Relaxed structures: R-3m NaErS2(10-14) on Fd-3m Ge(100)

1 cell of NaErS2(10-14) on 2 of Ge(100), with [1-210] along [011]; the film is strained by +2.2% and +0.6% in the plane and −0.2% along its normal. The learned potential PET-MAD placed the film on the substrate, for up to three pairs of terminations. DFT then relaxed up to 6 Å on each side of the interface, with the rest of the substrate held and the rest of the film rigid, and the same atoms of each slab alone.

The interface (7 Er, 32 Ge, 4 H, 7 Na and 14 S atoms), relaxed in r2SCAN+rVV10:
64
Lattice="4.0008 0 0 0 8.0016 0 0 0 56" pbc="T T F"
H 1.194 2.016 7.471
H 2.812 2.007 7.476
H 1.194 6.016 7.471
H 2.812 6.008 7.476
Ge 0.005 2.009 8.416
Ge 0.005 6.01 8.416
Ge 0.003 0.008 9.793
Ge 0.003 4.009 9.793
Ge 2.004 0.005 11.202
Ge 2.004 4.005 11.202
Ge 2.001 2.005 12.623
Ge 2.001 6.005 12.623
Ge 0 2 14.04
Ge 0 6.001 14.04
Ge 0 0 15.454
Ge 0 4.001 15.454
Ge 2 0 16.869
Ge 2 4.001 16.869
Ge 2 2 18.283
Ge 2 6.001 18.283
Ge 0 2 19.698
Ge 0 6.001 19.698
Ge 0 0 21.112
Ge 0 4.001 21.112
Ge 2 0 22.527
Ge 2 4.001 22.527
Ge 2 2 23.941
Ge 2 6.001 23.941
Ge 0.001 1.989 25.37
Ge 0.001 6.011 25.361
Ge 3.859 4.007 26.755
Ge 0.034 7.993 26.823
Ge 1.823 3.992 28.203
Ge 2.05 7.995 28.298
Ge 2.76 2.082 29.482
Ge 2.79 5.902 29.464
Er 3.79 3.968 31.537
Na 3.807 0.039 31.675
S 1.733 2.13 31.694
S 1.714 5.89 31.737
S 3.805 4.048 34.275
Er 1.809 5.883 34.427
Na 1.819 1.919 34.466
S 3.806 7.761 34.517
S 1.806 5.903 37.115
Na 3.805 3.817 37.203
Er 3.805 7.818 37.202
S 1.804 1.734 37.291
S 3.806 7.84 39.898
Er 1.805 1.754 39.984
Na 1.805 5.755 39.986
S 3.804 3.671 40.073
S 1.806 1.776 42.681
Er 3.805 3.691 42.767
Na 3.805 7.692 42.768
S 1.804 5.609 42.856
S 3.806 3.753 45.509
Na 1.804 1.657 45.607
Er 1.805 5.622 45.607
S 3.805 7.535 45.605
Er 3.806 7.715 48.239
S 1.807 5.792 48.334
Na 3.809 3.576 48.403
S 1.807 1.475 48.515

The strained slab of R-3m NaErS2(10-14) alone (7 Er, 7 Na and 14 S atoms), relaxed in r2SCAN+rVV10:
28
Lattice="4.0008 0 0 0 8.0016 0 0 0 30.24" pbc="T T F"
Na 3.805 0.016 6.741
S 1.805 2.148 6.655
S 1.805 5.776 6.834
Er 3.805 3.885 6.942
Na 1.804 1.902 9.521
S 3.805 4.053 9.53
Er 1.804 5.942 9.535
S 3.805 7.785 9.631
S 1.805 5.945 12.249
Na 3.805 3.859 12.337
Er 3.805 7.861 12.336
S 1.803 1.776 12.425
S 3.805 7.882 15.032
Er 1.804 1.796 15.118
Na 1.804 5.797 15.119
S 3.804 3.714 15.207
S 1.805 1.818 17.815
Er 3.805 3.734 17.901
Na 3.805 7.734 17.902
S 1.803 5.651 17.99
S 3.805 3.795 20.643
Na 1.804 1.7 20.74
Er 1.805 5.665 20.74
S 3.804 7.577 20.739
Er 3.805 7.757 23.372
Na 3.808 3.618 23.537
S 1.806 5.834 23.468
S 1.806 1.517 23.649
